Relaxed structures: P4/ncc Sr3SiO5(110) on P63mc ZnO(10-10)

1 cell of Sr3SiO5(110) on 6 of ZnO(10-10), with [1-10] along [1-210]; the film is strained by −0.7% and −3.5% in the plane and +2.0% along its normal. The learned potential PET-MAD placed the film on the substrate, for up to three pairs of terminations. DFT then relaxed up to 6 Å on each side of the interface, with the rest of the substrate held and the rest of the film rigid, and the same atoms of each slab alone.

The interface (176 O, 16 Si, 48 Sr and 96 Zn atoms), relaxed in r2SCAN+rVV10:
336
Lattice="9.6961 0 0 0 10.4037 0 0 0 56" pbc="T T F"
O 1.613 3.217 7.149
O 4.845 3.217 7.149
O 8.077 3.217 7.149
O 1.613 8.418 7.149
O 4.845 8.418 7.149
O 8.077 8.418 7.149
Zn 1.609 5.027 7.473
Zn 4.841 5.027 7.473
Zn 8.073 5.027 7.473
Zn 1.609 10.229 7.473
Zn 4.841 10.229 7.473
Zn 8.073 10.229 7.473
Zn 3.229 2.608 7.951
Zn 6.461 2.608 7.951
Zn 9.693 2.608 7.951
Zn 3.229 7.809 7.951
Zn 6.461 7.809 7.951
Zn 9.693 7.809 7.951
O 3.225 0.644 8.078
O 6.457 0.644 8.078
O 9.689 0.644 8.078
O 3.225 5.846 8.078
O 6.457 5.846 8.078
O 9.689 5.846 8.078
O 3.231 3.235 9.907
O 6.463 3.235 9.907
O 9.695 3.235 9.907
O 3.231 8.436 9.907
O 6.463 8.436 9.907
O 9.695 8.436 9.907
Zn 3.231 5.194 9.98
Zn 6.463 5.194 9.98
Zn 9.695 5.194 9.98
Zn 3.231 10.396 9.98
Zn 6.463 10.396 9.98
Zn 9.695 10.396 9.98
Zn 1.615 2.624 10.825
Zn 4.847 2.624 10.825
Zn 8.079 2.624 10.825
Zn 1.615 7.826 10.825
Zn 4.847 7.826 10.825
Zn 8.079 7.826 10.825
O 1.615 0.644 10.857
O 4.847 0.644 10.857
O 8.079 0.644 10.857
O 1.615 5.846 10.857
O 4.847 5.846 10.857
O 8.079 5.846 10.857
Zn 1.616 0.002 12.711
Zn 4.848 0.002 12.711
Zn 8.08 0.002 12.711
O 1.616 3.228 12.711
O 4.848 3.228 12.711
O 8.08 3.228 12.711
Zn 1.616 5.204 12.711
Zn 4.848 5.204 12.711
Zn 8.08 5.204 12.711
O 1.616 8.43 12.711
O 4.848 8.43 12.711
O 8.08 8.43 12.711
O 0 0.627 13.644
O 3.232 0.627 13.644
O 6.464 0.627 13.644
Zn 0 2.603 13.644
Zn 3.232 2.603 13.644
Zn 6.464 2.603 13.644
O 0 5.829 13.644
O 3.232 5.829 13.644
O 6.464 5.829 13.644
Zn 0 7.805 13.644
Zn 3.232 7.805 13.644
Zn 6.464 7.805 13.644
Zn 0 0.002 15.51
Zn 3.232 0.002 15.51
Zn 6.464 0.002 15.51
O 0 3.228 15.51
O 3.232 3.228 15.51
O 6.464 3.228 15.51
Zn 0 5.204 15.51
Zn 3.232 5.204 15.51
Zn 6.464 5.204 15.51
O 0 8.43 15.51
O 3.232 8.43 15.51
O 6.464 8.43 15.51
O 1.616 0.627 16.443
O 4.848 0.627 16.443
O 8.08 0.627 16.443
Zn 1.616 2.603 16.443
Zn 4.848 2.603 16.443
Zn 8.08 2.603 16.443
O 1.616 5.829 16.443
O 4.848 5.829 16.443
O 8.08 5.829 16.443
Zn 1.616 7.805 16.443
Zn 4.848 7.805 16.443
Zn 8.08 7.805 16.443
Zn 1.616 0.002 18.309
Zn 4.848 0.002 18.309
Zn 8.08 0.002 18.309
O 1.616 3.228 18.309
O 4.848 3.228 18.309
O 8.08 3.228 18.309
Zn 1.616 5.204 18.309
Zn 4.848 5.204 18.309
Zn 8.08 5.204 18.309
O 1.616 8.43 18.309
O 4.848 8.43 18.309
O 8.08 8.43 18.309
O 0 0.627 19.242
O 3.232 0.627 19.242
O 6.464 0.627 19.242
Zn 0 2.603 19.242
Zn 3.232 2.603 19.242
Zn 6.464 2.603 19.242
O 0 5.829 19.242
O 3.232 5.829 19.242
O 6.464 5.829 19.242
Zn 0 7.805 19.242
Zn 3.232 7.805 19.242
Zn 6.464 7.805 19.242
Zn 0 0.002 21.108
Zn 3.232 0.002 21.108
Zn 6.464 0.002 21.108
O 0 3.228 21.108
O 3.232 3.228 21.108
O 6.464 3.228 21.108
Zn 0 5.204 21.108
Zn 3.232 5.204 21.108
Zn 6.464 5.204 21.108
O 0 8.43 21.108
O 3.232 8.43 21.108
O 6.464 8.43 21.108
O 1.616 0.627 22.041
O 4.848 0.627 22.041
O 8.08 0.627 22.041
Zn 1.616 2.603 22.041
Zn 4.848 2.603 22.041
Zn 8.08 2.603 22.041
O 1.616 5.829 22.041
O 4.848 5.829 22.041
O 8.08 5.829 22.041
Zn 1.616 7.805 22.041
Zn 4.848 7.805 22.041
Zn 8.08 7.805 22.041
Zn 1.691 0.017 23.888
Zn 8.005 0.017 23.915
O 1.666 3.245 23.896
O 7.996 3.256 23.858
Zn 1.692 5.218 23.915
Zn 4.842 5.198 23.932
Zn 8.007 5.219 23.888
O 8.032 8.447 23.896
O 1.702 8.458 23.858
Zn 4.855 10.4 23.932
O 4.866 3.205 23.968
O 4.832 8.407 23.968
O 0.01 0.678 24.628
O 9.688 5.88 24.628
Zn 9.659 2.628 24.653
Zn 0.038 7.829 24.654
O 3.255 0.633 24.892
O 6.432 0.585 24.947
Zn 3.223 2.611 24.885
Zn 6.513 2.554 24.895
O 3.265 5.787 24.947
O 6.442 5.835 24.892
Zn 3.184 7.756 24.895
Zn 6.475 7.813 24.886
O 9.518 3.315 26.443
O 0.18 8.516 26.443
Zn 0.06 0.057 26.452
Zn 9.639 5.26 26.453
O 6.593 3.159 26.828
Zn 6.491 5.127 26.767
O 3.105 8.36 26.828
Zn 3.208 10.329 26.767
O 3.166 3.207 26.862
O 6.533 8.409 26.863
Zn 6.456 0.031 26.959
Zn 3.244 5.233 26.959
Zn 4.903 2.469 27.24
Zn 4.796 7.672 27.24
Zn 1.321 2.575 27.362
Zn 8.377 7.777 27.364
O 8.205 0.559 27.498
O 1.494 5.761 27.498
O 1.597 0.628 27.561
O 8.101 5.829 27.563
O 4.752 0.662 27.756
Zn 8.291 2.471 27.846
O 4.947 5.865 27.757
Zn 1.409 7.673 27.846
O 0.281 2.562 29.081
O 9.42 7.763 29.082
Sr 0.125 4.968 29.455
Sr 9.576 10.17 29.454
Sr 2.813 1.598 29.602
Sr 6.882 6.794 29.601
O 7.363 3.875 30.236
O 2.337 9.077 30.234
O 7.416 0.628 30.4
O 2.285 5.831 30.401
O 3.431 3.418 31.182
O 6.27 8.619 31.181
O 1.309 0.736 31.466
Si 2.456 4.692 31.541
O 8.391 5.938 31.466
Si 7.245 9.893 31.54
Sr 5.573 2.178 31.614
Sr 9.082 2.217 31.561
Si 7.259 4.761 31.587
Sr 0.618 7.42 31.56
Sr 4.128 7.38 31.616
Si 2.442 9.963 31.585
O 3.835 0.394 31.738
O 5.865 5.595 31.74
O 0.987 4.029 31.871
O 8.714 9.232 31.871
O 6.799 0.326 32.884
O 7.455 3.767 32.863
O 2.902 5.527 32.886
O 2.247 8.968 32.861
Sr 2.422 2.206 33.362
Sr 7.279 7.408 33.362
O 9.658 1.925 34.043
O 4.857 2.384 34.015
O 0.044 7.127 34.043
O 4.844 7.586 34.016
Sr 9.652 4.667 34.089
Sr 4.919 4.84 34.099
Sr 0.049 9.869 34.089
Sr 4.782 10.042 34.097
Sr 7.269 2.083 34.682
Sr 2.431 7.287 34.682
O 2.66 0.503 35.251
O 2.192 3.791 35.252
O 7.043 5.708 35.254
O 7.509 8.995 35.253
O 5.994 0.52 36.289
O 8.551 3.773 36.291
O 3.703 5.724 36.29
O 1.148 8.976 36.292
Sr 0.643 2.148 36.544
Sr 4.21 2.147 36.544
Si 7.274 4.742 36.545
Si 2.425 4.756 36.544
Sr 5.491 7.349 36.544
Sr 9.058 7.35 36.543
Si 2.428 9.943 36.543
Si 7.273 9.958 36.544
O 8.552 0.521 36.799
O 5.993 3.778 36.797
O 1.145 5.721 36.799
O 3.706 8.976 36.797
O 2.194 0.506 37.832
O 2.66 3.79 37.834
O 7.509 5.707 37.835
O 7.04 8.992 37.834
Sr 7.274 2.148 38.39
Sr 2.427 7.35 38.391
O 4.851 1.887 39.033
O 0.002 2.407 39.033
Sr 4.849 4.67 39.033
Sr 0.003 4.827 39.034
O 4.851 7.09 39.033
O 0.003 7.61 39.034
Sr 4.849 9.872 39.033
Sr 0.004 10.03 39.031
Sr 2.427 2.148 39.674
Sr 7.274 7.35 39.675
O 7.508 0.503 40.229
O 7.04 3.791 40.23
O 2.195 5.708 40.232
O 2.661 8.995 40.231
O 1.146 0.52 41.267
O 3.703 3.773 41.269
O 8.551 5.724 41.268
O 5.996 8.976 41.27
Sr 5.491 2.148 41.521
Sr 9.058 2.147 41.522
Si 2.426 4.742 41.522
Si 7.273 4.756 41.521
Sr 0.643 7.349 41.522
Sr 4.21 7.35 41.521
Si 7.276 9.943 41.52
Si 2.425 9.958 41.522
O 3.704 0.521 41.777
O 1.145 3.778 41.775
O 5.993 5.721 41.777
O 8.554 8.976 41.775
O 7.042 0.506 42.81
O 7.508 3.79 42.812
O 2.661 5.707 42.812
O 2.192 8.992 42.812
Sr 2.426 2.148 43.368
Sr 7.275 7.35 43.368
O 0.007 1.906 44.023
O 4.796 2.355 43.979
Sr 9.689 4.652 43.983
Sr 4.902 4.808 44.019
O 9.692 7.106 44.023
O 4.906 7.556 43.977
Sr 0.009 9.853 43.982
Sr 4.797 10.01 44.016
Sr 7.253 2.104 44.655
Sr 2.446 7.304 44.654
O 2.051 3.878 45.234
O 7.649 9.074 45.232
O 2.533 0.616 45.288
O 7.165 5.809 45.285
O 5.824 0.333 46.2
O 3.876 5.544 46.206
O 8.68 3.853 46.276
O 1.018 9.058 46.272
Sr 0.697 2.112 46.42
O 6.119 3.581 46.402
Sr 9.004 7.313 46.419
O 3.58 8.784 46.382
Si 7.301 4.697 46.463
Si 2.436 4.817 46.522
Sr 5.502 7.37 46.548
Si 2.4 9.899 46.458
Si 7.265 10.016 46.519
Sr 4.202 2.158 46.569
O 8.326 0.833 46.753
O 1.373 6.036 46.756
O 2.633 3.832 47.79
O 7.075 9.03 47.786
O 2.55 0.192 47.911
O 7.156 5.412 47.906
Sr 7.449 2.449 48.342
Sr 2.255 7.662 48.337
Sr 4.791 4.823 48.647
Sr 4.919 9.993 48.66
O 5.372 1.958 48.858
O 4.339 7.193 48.856

The strained slab of P4/ncc Sr3SiO5(110) alone (80 O, 16 Si and 48 Sr atoms), relaxed in r2SCAN+rVV10:
144
Lattice="9.6961 0 0 0 10.4037 0 0 0 33.6" pbc="T T F"
O 0.521 2.275 6.971
O 9.185 7.432 6.979
Sr 0.088 4.668 7.177
Sr 9.627 9.823 7.184
Sr 2.601 1.787 7.501
Sr 7.092 6.965 7.502
O 7.415 4.103 7.91
O 2.287 9.268 7.922
O 7.476 0.438 8.02
O 2.252 5.651 8.027
O 6.235 8.616 9.049
O 3.474 3.419 9.062
Sr 9.054 2.1 9.254
Si 2.428 4.654 9.291
Sr 0.654 7.289 9.289
Si 7.284 9.849 9.285
Sr 5.543 2.159 9.437
Si 7.253 4.768 9.379
Sr 4.157 7.369 9.435
Si 2.448 9.968 9.374
O 1.279 0.692 9.454
O 8.425 5.889 9.485
O 3.839 0.391 9.554
O 0.975 3.949 9.6
O 5.863 5.597 9.565
O 8.734 9.138 9.6
O 7.393 3.632 10.536
O 2.303 8.85 10.549
O 6.895 0.37 10.583
O 2.809 5.582 10.591
Sr 2.398 2.188 11.177
Sr 7.3 7.392 11.18
O 9.65 1.928 11.844
O 4.863 2.359 11.802
Sr 9.616 4.656 11.803
O 4.839 7.566 11.803
Sr 0.083 9.859 11.805
Sr 4.871 4.83 11.865
O 0.056 7.13 11.851
Sr 4.83 10.034 11.864
Sr 7.293 2.079 12.46
Sr 2.413 7.287 12.467
O 2.661 0.496 13.02
O 2.193 3.785 13.02
O 7.043 5.701 13.023
O 7.51 8.988 13.021
O 5.995 0.513 14.057
O 8.552 3.766 14.059
O 3.704 5.717 14.058
O 1.149 8.97 14.06
Sr 0.643 2.142 14.312
Sr 4.211 2.14 14.313
Si 2.426 4.749 14.312
Si 7.275 4.735 14.313
Sr 5.492 7.342 14.312
Sr 9.058 7.343 14.311
Si 2.428 9.937 14.311
Si 7.274 9.951 14.313
O 8.553 0.515 14.567
O 5.994 3.771 14.566
O 1.146 5.714 14.567
O 3.707 8.97 14.565
O 2.195 0.499 15.6
O 2.661 3.784 15.602
O 7.51 5.7 15.603
O 7.041 8.986 15.603
Sr 7.275 2.142 16.158
Sr 2.428 7.343 16.159
O 4.851 1.881 16.801
O 0.003 2.4 16.801
Sr 4.849 4.664 16.801
Sr 0.004 4.821 16.802
O 4.851 7.084 16.802
O 0.004 7.603 16.802
Sr 4.85 9.865 16.802
Sr 0.005 10.023 16.799
Sr 2.428 2.141 17.443
Sr 7.275 7.343 17.443
O 7.509 0.496 17.997
O 7.041 3.785 17.998
O 2.195 5.701 18
O 2.662 8.988 17.999
O 1.147 0.513 19.035
O 3.704 3.766 19.037
O 8.552 5.717 19.036
O 5.997 8.97 19.038
Sr 5.492 2.142 19.29
Sr 9.059 2.14 19.291
Si 2.427 4.735 19.291
Si 7.274 4.749 19.29
Sr 0.644 7.342 19.29
Sr 4.21 7.343 19.289
Si 7.277 9.937 19.289
Si 2.426 9.951 19.291
O 3.705 0.515 19.545
O 1.146 3.771 19.544
O 5.994 5.714 19.545
O 8.555 8.97 19.543
O 7.043 0.499 20.578
O 7.509 3.784 20.58
O 2.662 5.7 20.581
O 2.193 8.986 20.581
Sr 2.427 2.142 21.136
Sr 7.276 7.343 21.137
O 4.797 2.348 21.748
O 4.906 7.549 21.745
O 0.008 1.899 21.791
Sr 9.69 4.645 21.751
Sr 4.903 4.801 21.787
O 9.693 7.099 21.791
Sr 0.01 9.846 21.751
Sr 4.798 10.003 21.785
Sr 7.254 2.098 22.424
Sr 2.446 7.298 22.423
O 2.052 3.871 23.002
O 7.65 9.067 23.001
O 2.534 0.609 23.056
O 7.166 5.803 23.053
O 5.825 0.326 23.968
O 8.681 3.846 24.045
O 3.877 5.537 23.975
O 1.019 9.051 24.04
Sr 0.698 2.105 24.188
O 6.12 3.574 24.171
Si 7.301 4.691 24.232
Sr 9.005 7.306 24.188
O 3.581 8.778 24.15
Si 2.401 9.893 24.226
Sr 4.203 2.151 24.337
Si 2.437 4.81 24.291
Sr 5.503 7.363 24.316
Si 7.266 10.009 24.287
O 8.327 0.827 24.521
O 1.374 6.029 24.524
O 2.633 3.826 25.559
O 7.076 9.024 25.554
O 2.551 0.185 25.68
O 7.157 5.405 25.675
Sr 7.45 2.442 26.111
Sr 2.256 7.655 26.105
Sr 4.792 4.816 26.416
Sr 4.92 9.986 26.429
O 5.373 1.951 26.627
O 4.34 7.187 26.624

The interface (176 O, 16 Si, 48 Sr and 96 Zn atoms), relaxed in r2SCAN+rVV10:
336
Lattice="9.6961 0 0 0 10.4037 0 0 0 56" pbc="T T F"
O 1.613 3.217 6.52
O 4.845 3.217 6.52
O 8.077 3.217 6.52
O 1.613 8.418 6.52
O 4.845 8.418 6.52
O 8.077 8.418 6.52
Zn 1.609 5.027 6.843
Zn 4.841 5.027 6.843
Zn 8.073 5.027 6.843
Zn 1.609 10.229 6.843
Zn 4.841 10.229 6.843
Zn 8.073 10.229 6.843
Zn 3.229 2.608 7.321
Zn 6.461 2.608 7.321
Zn 9.693 2.608 7.321
Zn 3.229 7.809 7.321
Zn 6.461 7.809 7.321
Zn 9.693 7.809 7.321
O 3.225 0.644 7.448
O 6.457 0.644 7.448
O 9.689 0.644 7.448
O 3.225 5.846 7.448
O 6.457 5.846 7.448
O 9.689 5.846 7.448
O 3.231 3.235 9.278
O 6.463 3.235 9.278
O 9.695 3.235 9.278
O 3.231 8.436 9.278
O 6.463 8.436 9.278
O 9.695 8.436 9.278
Zn 3.231 5.194 9.351
Zn 6.463 5.194 9.351
Zn 9.695 5.194 9.351
Zn 3.231 10.396 9.351
Zn 6.463 10.396 9.351
Zn 9.695 10.396 9.351
O 1.615 0.644 10.227
O 4.847 0.644 10.227
O 8.079 0.644 10.227
Zn 1.615 2.624 10.195
Zn 4.847 2.624 10.195
Zn 8.079 2.624 10.195
O 1.615 5.846 10.227
O 4.847 5.846 10.227
O 8.079 5.846 10.227
Zn 1.615 7.826 10.195
Zn 4.847 7.826 10.195
Zn 8.079 7.826 10.195
Zn 1.616 0.002 12.081
Zn 4.848 0.002 12.081
Zn 8.08 0.002 12.081
O 1.616 3.228 12.081
O 4.848 3.228 12.081
O 8.08 3.228 12.081
Zn 1.616 5.204 12.081
Zn 4.848 5.204 12.081
Zn 8.08 5.204 12.081
O 1.616 8.43 12.081
O 4.848 8.43 12.081
O 8.08 8.43 12.081
O 0 0.627 13.014
O 3.232 0.627 13.014
O 6.464 0.627 13.014
Zn 0 2.603 13.014
Zn 3.232 2.603 13.014
Zn 6.464 2.603 13.014
O 0 5.829 13.014
O 3.232 5.829 13.014
O 6.464 5.829 13.014
Zn 0 7.805 13.014
Zn 3.232 7.805 13.014
Zn 6.464 7.805 13.014
Zn 0 0.002 14.88
Zn 3.232 0.002 14.88
Zn 6.464 0.002 14.88
O 0 3.228 14.88
O 3.232 3.228 14.88
O 6.464 3.228 14.88
Zn 0 5.204 14.88
Zn 3.232 5.204 14.88
Zn 6.464 5.204 14.88
O 0 8.43 14.88
O 3.232 8.43 14.88
O 6.464 8.43 14.88
O 1.616 0.627 15.813
O 4.848 0.627 15.813
O 8.08 0.627 15.813
Zn 1.616 2.603 15.813
Zn 4.848 2.603 15.813
Zn 8.08 2.603 15.813
O 1.616 5.829 15.813
O 4.848 5.829 15.813
O 8.08 5.829 15.813
Zn 1.616 7.805 15.813
Zn 4.848 7.805 15.813
Zn 8.08 7.805 15.813
Zn 1.616 0.002 17.679
Zn 4.848 0.002 17.679
Zn 8.08 0.002 17.679
O 1.616 3.228 17.679
O 4.848 3.228 17.679
O 8.08 3.228 17.679
Zn 1.616 5.204 17.679
Zn 4.848 5.204 17.679
Zn 8.08 5.204 17.679
O 1.616 8.43 17.679
O 4.848 8.43 17.679
O 8.08 8.43 17.679
O 0 0.627 18.612
O 3.232 0.627 18.612
O 6.464 0.627 18.612
Zn 0 2.603 18.612
Zn 3.232 2.603 18.612
Zn 6.464 2.603 18.612
O 0 5.829 18.612
O 3.232 5.829 18.612
O 6.464 5.829 18.612
Zn 0 7.805 18.612
Zn 3.232 7.805 18.612
Zn 6.464 7.805 18.612
Zn 0 0.002 20.478
Zn 3.232 0.002 20.478
Zn 6.464 0.002 20.478
O 0 3.228 20.478
O 3.232 3.228 20.478
O 6.464 3.228 20.478
Zn 0 5.204 20.478
Zn 3.232 5.204 20.478
Zn 6.464 5.204 20.478
O 0 8.43 20.478
O 3.232 8.43 20.478
O 6.464 8.43 20.478
O 1.616 0.627 21.411
O 4.848 0.627 21.411
O 8.08 0.627 21.411
Zn 1.616 2.603 21.411
Zn 4.848 2.603 21.411
Zn 8.08 2.603 21.411
O 1.616 5.829 21.411
O 4.848 5.829 21.411
O 8.08 5.829 21.411
Zn 1.616 7.805 21.411
Zn 4.848 7.805 21.411
Zn 8.08 7.805 21.411
Zn 1.59 0.006 23.301
Zn 4.831 0.017 23.276
O 1.628 3.219 23.29
O 4.827 3.241 23.258
O 8.112 3.239 23.253
Zn 1.566 5.199 23.28
Zn 4.858 5.213 23.261
Zn 8.1 5.216 23.293
O 1.599 8.427 23.292
O 4.84 8.449 23.26
O 8.091 8.427 23.271
Zn 8.117 10.402 23.286
O 6.475 0.617 24.14
Zn 6.46 2.57 24.089
O 3.213 5.853 24.116
O 3.215 0.622 24.213
Zn 0 2.57 24.154
Zn 3.263 2.588 24.208
O 6.467 5.842 24.157
Zn 3.252 7.826 24.185
Zn 6.448 7.801 24.168
Zn 9.677 7.78 24.191
O 0 0.602 24.302
O 9.691 5.808 24.296
O 6.521 3.278 25.893
Zn 3.282 5.25 25.952
O 6.476 8.42 26.016
Zn 6.442 10.374 26.029
O 0.037 3.185 26.089
O 3.213 3.225 26.116
Zn 6.41 5.227 26.053
O 3.223 8.39 26.094
O 9.668 8.36 26.136
Zn 3.303 10.371 26.119
Zn 9.639 5.164 26.249
Zn 9.632 10.335 26.28
Zn 1.62 2.212 26.543
Zn 8.046 2.447 26.641
Zn 1.617 7.516 26.62
Zn 8.013 7.627 26.82
O 4.883 0.701 26.89
O 4.812 5.87 26.926
O 1.649 0.434 27.049
O 7.99 0.626 27.015
Zn 4.994 2.648 26.981
O 1.665 5.69 27.012
O 7.99 5.769 27.073
Zn 4.88 7.856 27.137
O 5.29 3.27 28.744
Sr 3.003 4.06 28.681
O 5.14 8.417 28.898
Sr 6.012 0.865 29.203
Sr 6.039 5.941 29.252
Sr 2.961 9.087 29.558
O 2.625 2.354 30.283
O 3.751 5.493 30.265
O 7.874 7.221 30.336
O 7.953 0.092 30.369
O 4.243 0.268 30.827
O 1.996 7.415 31.01
Si 2.947 1.149 31.352
O 1.789 0.018 31.539
O 6.701 5.166 31.544
Si 3.194 6.421 31.493
Sr 4.896 3.585 31.616
Sr 9.639 8.751 31.577
Sr 6.157 8.941 31.595
Si 7.979 1.055 31.68
Si 7.887 6.277 31.661
O 6.534 1.812 31.823
O 9.152 2.137 31.841
Sr 1.126 3.749 31.759
O 9.279 5.54 32.015
O 4.399 7.38 32
O 2.785 5.393 32.708
O 3.244 1.909 32.775
O 7.577 7.306 32.903
O 8.135 10.402 32.924
Sr 7.876 3.705 33.383
Sr 3.044 8.969 33.405
Sr 0.573 1.007 34.001
O 5.423 3.885 34.044
O 0.648 8.658 34.003
Sr 5.482 1.201 34.129
O 0.684 3.51 34.124
Sr 5.481 6.4 34.063
O 5.455 9.202 34.058
Sr 0.655 6.216 34.164
Sr 3.054 3.693 34.681
Sr 7.89 8.887 34.73
O 2.816 0.148 35.267
O 7.661 2.064 35.264
O 8.129 5.353 35.264
O 3.282 7.265 35.265
O 9.172 0.132 36.302
O 4.324 2.083 36.303
O 1.767 5.336 36.301
O 6.617 7.283 36.304
Si 3.047 1.114 36.557
Si 7.894 1.1 36.556
Sr 6.112 3.707 36.556
Sr 9.679 3.709 36.557
Si 3.046 6.301 36.557
Si 7.897 6.316 36.555
Sr 1.264 8.91 36.556
Sr 4.83 8.909 36.556
O 6.614 0.135 36.811
O 1.766 2.078 36.81
O 4.325 5.334 36.811
O 9.175 7.283 36.809
O 3.282 0.149 37.847
O 8.129 2.065 37.846
O 7.663 5.349 37.844
O 2.813 7.267 37.847
Sr 3.047 3.707 38.402
Sr 7.896 8.909 38.403
Sr 5.473 1.028 39.047
Sr 0.622 1.185 39.045
O 5.471 3.449 39.045
O 0.624 3.968 39.045
Sr 5.473 6.23 39.044
Sr 0.622 6.388 39.046
O 5.472 8.65 39.046
O 0.624 9.169 39.046
Sr 7.896 3.708 39.687
Sr 3.047 8.91 39.687
O 7.664 0.148 40.245
O 2.813 2.064 40.242
O 3.281 5.353 40.242
O 8.13 7.265 40.243
O 4.324 0.132 41.28
O 9.172 2.083 41.281
O 6.615 5.336 41.279
O 1.769 7.283 41.282
Si 3.046 1.1 41.534
Si 7.895 1.114 41.535
Sr 1.264 3.707 41.534
Sr 4.831 3.709 41.535
Si 3.049 6.316 41.533
Si 7.894 6.301 41.535
Sr 6.112 8.91 41.534
Sr 9.679 8.909 41.533
O 1.766 0.135 41.789
O 6.614 2.078 41.788
O 9.173 5.334 41.789
O 4.327 7.283 41.787
O 8.13 0.149 42.825
O 3.281 2.065 42.824
O 2.815 5.349 42.822
O 7.661 7.267 42.825
Sr 7.895 3.707 43.38
Sr 3.048 8.909 43.381
Sr 5.479 1.187 43.941
O 0.589 3.537 44.008
O 5.536 3.866 43.953
Sr 0.595 6.202 43.968
O 5.488 9.166 44.031
Sr 0.628 1.047 44.098
Sr 5.449 6.373 44.08
O 0.571 8.626 44.057
Sr 3.03 3.705 44.687
Sr 7.863 8.913 44.676
O 2.768 0.071 45.158
O 3.312 7.405 45.193
O 7.998 5.377 45.316
O 7.794 2.075 45.398
O 4.366 1.938 46.053
O 4.347 5.243 46.205
O 1.721 5.574 46.215
O 9.257 0.049 46.407
Si 3.019 1.123 46.393
Sr 6.006 3.637 46.365
Si 3.17 6.306 46.405
O 6.638 7.426 46.415
Sr 1.326 8.763 46.45
O 1.745 2.126 46.472
Sr 0.095 3.819 46.534
Sr 4.766 9.025 46.508
Si 7.978 1.048 46.649
Si 7.75 6.264 46.667
O 6.728 0.038 46.837
O 9.096 7.092 47.096
O 3.042 0.179 47.712
O 3.16 7.21 47.754
O 7.351 5.205 47.85
O 8.273 1.917 48.018
Sr 7.937 8.861 48.317
Sr 0.963 0.929 48.662
Sr 1.12 6.533 48.839
O 0.387 9.043 49.017
O 0.45 4.237 49.121
Sr 8.083 3.762 49.512

The strained slab of P4/ncc Sr3SiO5(110) alone (80 O, 16 Si and 48 Sr atoms), relaxed in r2SCAN+rVV10:
144
Lattice="9.6961 0 0 0 10.4037 0 0 0 34.56" pbc="T T F"
Sr 3.207 3.64 6.808
O 5.276 3.153 7.169
O 5.213 8.796 7.261
Sr 5.955 0.872 7.517
Sr 5.786 6.512 7.693
Sr 3.097 8.973 8.053
O 3.434 5.467 8.299
O 2.526 2.198 8.471
O 7.989 0.177 8.589
O 7.873 7.25 8.619
O 4.259 0.315 9.276
O 1.866 7.361 9.455
Si 2.903 1.145 9.672
Si 3.122 6.361 9.653
Sr 4.929 3.59 9.777
Si 8.014 1.095 9.929
O 6.578 5.296 9.857
Si 7.86 6.295 9.933
O 4.396 7.377 9.87
Sr 9.602 8.779 9.857
Sr 6.182 9.059 9.913
O 1.791 10.386 9.911
Sr 1.16 3.767 9.972
O 6.571 1.847 10.101
O 9.2 2.151 10.122
O 9.206 5.47 10.257
O 2.958 5.352 10.92
O 3.138 2.044 11.015
O 8.135 0.008 11.156
O 7.619 7.339 11.178
Sr 7.87 3.701 11.628
Sr 3.008 8.898 11.66
Sr 5.477 6.365 12.226
Sr 0.587 1.033 12.259
O 5.435 3.866 12.301
O 0.628 8.656 12.293
O 5.414 9.173 12.271
Sr 5.443 1.221 12.358
O 0.685 3.559 12.363
Sr 0.609 6.211 12.394
Sr 3.059 3.713 12.922
Sr 7.884 8.902 12.995
O 2.805 0.141 13.501
O 7.651 2.057 13.498
O 8.118 5.345 13.498
O 3.271 7.258 13.499
O 9.161 0.124 14.536
O 4.314 2.076 14.537
O 1.756 5.328 14.535
O 6.606 7.276 14.538
Si 3.037 1.107 14.791
Si 7.883 1.093 14.79
Sr 6.101 3.7 14.79
Sr 9.668 3.702 14.791
Si 3.035 6.294 14.791
Si 7.886 6.309 14.789
Sr 1.253 8.903 14.79
Sr 4.82 8.902 14.789
O 6.604 0.128 15.045
O 1.755 2.071 15.044
O 4.314 5.327 15.045
O 9.164 7.276 15.043
O 3.271 0.142 16.081
O 8.118 2.058 16.08
O 7.652 5.342 16.078
O 2.802 7.26 16.081
Sr 3.036 3.7 16.636
Sr 7.885 8.902 16.637
Sr 5.462 1.021 17.28
Sr 0.611 1.178 17.279
O 5.46 3.442 17.279
O 0.613 3.961 17.279
Sr 5.463 6.223 17.277
Sr 0.611 6.38 17.28
O 5.461 8.643 17.28
O 0.613 9.162 17.28
Sr 7.885 3.701 17.921
Sr 3.036 8.902 17.921
O 7.653 0.141 18.479
O 2.803 2.057 18.476
O 3.27 5.345 18.475
O 8.119 7.258 18.477
O 4.313 0.124 19.514
O 9.162 2.076 19.515
O 6.604 5.328 19.513
O 1.758 7.276 19.516
Si 3.035 1.093 19.768
Si 7.885 1.107 19.769
Sr 1.253 3.7 19.768
Sr 4.82 3.702 19.768
Si 3.038 6.309 19.767
Si 7.883 6.294 19.768
Sr 6.101 8.903 19.768
Sr 9.668 8.902 19.767
O 1.755 0.128 20.023
O 6.603 2.071 20.021
O 9.162 5.327 20.023
O 4.316 7.276 20.021
O 8.119 0.142 21.059
O 3.27 2.058 21.058
O 2.804 5.342 21.056
O 7.65 7.26 21.059
Sr 7.884 3.7 21.614
Sr 3.037 8.902 21.615
Sr 5.468 1.179 22.175
O 0.578 3.53 22.242
O 5.525 3.859 22.186
Sr 0.584 6.195 22.201
Sr 0.617 1.04 22.332
Sr 5.438 6.366 22.314
O 0.56 8.619 22.291
O 5.477 9.159 22.265
Sr 3.019 3.698 22.92
Sr 7.852 8.905 22.91
O 2.757 0.064 23.392
O 3.302 7.398 23.427
O 7.987 5.369 23.549
O 7.783 2.068 23.632
O 4.355 1.93 24.287
O 4.336 5.236 24.439
O 1.71 5.567 24.449
O 9.246 0.042 24.641
Si 3.008 1.115 24.627
Sr 5.995 3.63 24.599
Si 3.159 6.299 24.639
O 6.627 7.419 24.649
O 1.734 2.119 24.705
Sr 1.315 8.755 24.683
Sr 4.755 9.018 24.741
Sr 0.084 3.811 24.768
Si 7.967 1.041 24.883
Si 7.739 6.256 24.901
O 6.717 0.03 25.07
O 9.085 7.085 25.33
O 3.031 0.172 25.945
O 3.149 7.202 25.987
O 7.34 5.198 26.084
O 8.262 1.91 26.252
Sr 7.926 8.854 26.551
Sr 0.952 0.922 26.896
Sr 1.109 6.526 27.073
O 0.376 9.036 27.25
O 0.439 4.23 27.355
Sr 8.072 3.755 27.746
